Relaxed structures: Pm-3m Ti3AlN(100) on Fd-3m MgAl2O4(100)

2 cells of Ti3AlN(100) on 1 of MgAl2O4(100), with [01-1] along [011]; the film is strained by −1.9% and −1.9% in the plane and +2.3% along its normal. The learned potential PET-MAD placed the film on the substrate, for up to three pairs of terminations. DFT then relaxed up to 6 Å on each side of the interface, with the rest of the substrate held and the rest of the film rigid, and the same atoms of each slab alone.

The interface (24 Al, 9 Mg, 6 N, 36 O and 18 Ti atoms), relaxed in r2SCAN+rVV10:
93
Lattice="5.7005 0 0 0 5.7005 0 0 0 44.8" pbc="T T F"
O 1.285 3.203 6.889
O 4.088 4.568 7.438
Al 5.66 3.941 7.523
Mg 2.751 3.095 8.06
O 5.614 1.124 9.134
O 2.785 1.272 9.239
Al 4.183 5.614 9.172
O 0.094 4.374 9.264
Al 1.347 0.054 9.498
O 2.715 4.439 9.509
Mg 0.008 2.702 10.303
O 4.086 0.012 11.182
O 1.56 0.078 11.301
Al 2.87 1.448 11.326
Al 2.835 4.282 11.347
O 1.573 2.844 11.449
O 4.125 2.849 11.427
Mg 5.639 5.698 12.349
O 2.85 1.578 13.24
O 2.85 4.122 13.24
Al 1.425 2.85 13.348
Al 4.275 2.85 13.348
O 0 1.578 13.457
O 0 4.122 13.457
Mg 2.85 0 14.356
O 1.272 2.85 15.255
O 4.429 2.85 15.255
Al 0 1.425 15.364
Al 0 4.275 15.364
O 1.272 0 15.472
O 4.429 0 15.472
Mg 2.85 2.85 16.372
O 0 1.272 17.271
O 0 4.429 17.271
Al 1.425 0 17.379
Al 4.275 0 17.379
O 2.85 1.272 17.488
O 2.85 4.429 17.488
Mg 0 2.85 18.387
O 1.578 0 19.286
O 4.122 0 19.286
Al 2.85 1.425 19.395
Al 2.85 4.275 19.395
O 1.578 2.85 19.503
O 4.122 2.85 19.503
Mg 5.699 5.651 20.402
O 2.857 1.573 21.302
O 2.853 4.122 21.319
Al 1.438 2.849 21.419
Al 4.273 2.852 21.405
O 0.012 1.571 21.455
O 0.012 4.083 21.544
Mg 2.903 0.008 22.457
Al 5.678 1.343 23.268
O 1.265 2.763 23.34
O 4.424 2.782 23.36
O 4.531 5.679 23.448
Al 5.646 4.23 23.506
O 1.292 5.674 23.594
Mg 2.848 2.775 24.542
O 0.234 4.238 25.365
Al 1.654 5.417 25.367
O 2.68 1.148 25.526
Ti 0.008 4.083 27.25
Ti 2.955 1.269 27.374
Al 2.906 4.085 27.392
Al 0.051 1.245 27.467
N 2.902 1.239 29.449
Ti 1.479 2.671 29.448
N 0.054 4.09 29.382
Ti 4.32 2.68 29.462
Ti 1.49 5.498 29.458
Ti 4.328 5.509 29.462
Al 0.051 1.239 31.534
Ti 2.9 1.233 31.543
Ti 0.059 4.089 31.524
Al 2.906 4.085 31.534
N 2.903 1.235 33.641
N 0.053 4.085 33.641
Ti 1.478 2.661 33.655
Ti 4.328 2.66 33.652
Ti 1.478 5.511 33.652
Ti 4.329 5.511 33.655
Al 0.056 1.236 35.749
Ti 2.905 1.236 35.743
Ti 0.055 4.086 35.743
Al 2.906 4.086 35.749
Ti 1.481 2.659 37.65
Ti 4.331 5.51 37.65
Ti 4.328 2.66 37.651
Ti 1.478 5.51 37.651
N 2.906 1.234 37.993
N 0.055 4.084 37.993

The strained slab of Pm-3m Ti3AlN(100) alone (6 Al, 6 N and 18 Ti atoms), relaxed in r2SCAN+rVV10:
30
Lattice="5.7005 0 0 0 5.7005 0 0 0 24" pbc="T T F"
Al 0.061 1.205 6.695
Ti 2.911 1.205 6.682
Ti 0.061 4.056 6.682
Al 2.911 4.056 6.695
N 2.91 1.205 8.725
N 0.06 4.055 8.725
Ti 1.486 2.631 8.758
Ti 4.336 2.63 8.758
Ti 1.485 5.481 8.758
Ti 4.336 5.481 8.758
Al 0.06 1.205 10.828
Ti 2.91 1.205 10.831
Ti 0.06 4.056 10.831
Al 2.911 4.055 10.828
N 2.91 1.204 12.934
Ti 1.486 2.63 12.947
Ti 4.335 2.63 12.945
N 0.06 4.055 12.934
Ti 1.485 5.48 12.945
Ti 4.336 5.481 12.947
Al 0.063 1.205 15.041
Ti 2.912 1.205 15.036
Ti 0.062 4.056 15.036
Al 2.913 4.056 15.041
Ti 1.488 2.628 16.942
Ti 4.336 2.629 16.944
Ti 1.485 5.479 16.944
Ti 4.338 5.479 16.942
N 2.913 1.203 17.285
N 0.063 4.053 17.285

The interface (24 Al, 9 Mg, 6 N, 36 O and 18 Ti atoms), relaxed in r2SCAN+rVV10:
93
Lattice="5.7005 0 0 0 5.7005 0 0 0 44.8" pbc="T T F"
O 1.285 3.203 6.791
O 4.088 4.568 7.339
Al 5.66 3.941 7.424
Mg 2.751 3.095 7.962
O 5.614 1.124 9.035
O 2.785 1.272 9.141
Al 4.183 5.614 9.074
O 0.094 4.374 9.165
Al 1.347 0.054 9.399
O 2.715 4.439 9.411
Mg 0.008 2.702 10.205
O 4.086 0.012 11.084
O 1.56 0.078 11.203
Al 2.87 1.448 11.227
Al 2.835 4.282 11.248
O 4.125 2.849 11.328
O 1.573 2.844 11.351
Mg 5.639 5.698 12.25
O 2.85 1.578 13.142
O 2.85 4.122 13.142
Al 1.425 2.85 13.25
Al 4.275 2.85 13.25
O 0 1.578 13.358
O 0 4.122 13.358
Mg 2.85 0 14.258
O 1.272 2.85 15.157
O 4.429 2.85 15.157
Al 0 1.425 15.265
Al 0 4.275 15.265
O 1.272 0 15.374
O 4.429 0 15.374
Mg 2.85 2.85 16.273
O 0 1.272 17.172
O 0 4.429 17.172
Al 1.425 0 17.281
Al 4.275 0 17.281
O 2.85 1.272 17.389
O 2.85 4.429 17.389
Mg 0 2.85 18.288
O 1.578 0 19.188
O 4.122 0 19.188
Al 2.85 1.425 19.296
Al 2.85 4.275 19.296
O 1.578 2.85 19.405
O 4.122 2.85 19.405
Mg 0.001 5.656 20.299
O 2.861 1.581 21.204
O 2.859 4.119 21.214
O 0.02 1.58 21.349
Al 1.439 2.862 21.322
Al 4.277 2.851 21.308
O 0.001 4.093 21.451
Mg 2.926 0.002 22.321
Al 0.02 1.35 23.157
O 1.264 2.776 23.254
O 4.44 2.784 23.28
O 4.529 0.026 23.36
Al 5.636 4.259 23.415
O 1.319 5.658 23.433
Mg 2.863 2.713 24.472
Al 1.855 5.243 25.162
O 0.181 4.429 25.295
O 2.314 1.209 25.552
Ti 0.029 4.423 27.145
Ti 2.441 1.161 27.409
Ti 2.914 4.001 27.492
N 4.138 5.65 27.598
N 1.221 2.835 27.664
Ti 5.295 1.59 27.845
Ti 1.233 2.879 29.745
Ti 4.013 5.565 29.721
Al 1.18 5.686 29.686
Al 4.006 2.8 29.785
Ti 2.473 1.24 31.827
Ti 5.337 1.51 31.775
N 1.188 2.81 31.846
Ti 2.759 4.095 31.833
Ti 5.614 4.381 31.82
N 4.042 5.662 31.837
Ti 1.203 2.797 33.944
Al 4.053 2.799 33.919
Al 1.202 5.649 33.919
Ti 4.053 5.647 33.944
Ti 2.624 1.374 36.029
Ti 5.476 1.373 36.028
N 1.2 2.8 36.029
Ti 2.625 4.223 36.028
Ti 5.475 4.224 36.029
N 4.05 5.65 36.029
Al 4.052 2.8 38.036
Al 1.202 5.65 38.036
Ti 1.2 2.798 38.078
Ti 4.05 5.649 38.078

The strained slab of Pm-3m Ti3AlN(100) alone (6 Al, 6 N and 18 Ti atoms), relaxed in r2SCAN+rVV10:
30
Lattice="5.7005 0 0 0 5.7005 0 0 0 24" pbc="T T F"
N 1.243 2.814 6.67
N 4.094 5.665 6.67
Ti 2.669 1.389 6.983
Ti 5.519 1.389 6.983
Ti 2.668 4.24 6.983
Ti 5.519 4.24 6.983
Ti 1.244 2.815 8.934
Al 4.094 2.815 8.912
Al 1.244 5.665 8.912
Ti 4.094 5.665 8.934
Ti 2.669 1.389 11.027
Ti 5.519 1.389 11.027
N 1.244 2.815 11.044
Ti 2.669 4.239 11.027
Ti 5.519 4.24 11.027
N 4.094 5.665 11.044
Al 4.094 2.815 13.126
Al 1.244 5.665 13.126
Ti 1.244 2.813 13.151
Ti 4.094 5.664 13.151
Ti 2.666 1.391 15.237
Ti 5.517 1.389 15.235
N 1.241 2.816 15.237
Ti 2.667 4.24 15.235
Ti 5.516 4.241 15.237
N 4.092 5.666 15.237
Al 4.094 2.816 17.243
Al 1.243 5.667 17.243
Ti 1.241 2.815 17.285
Ti 4.091 5.665 17.285
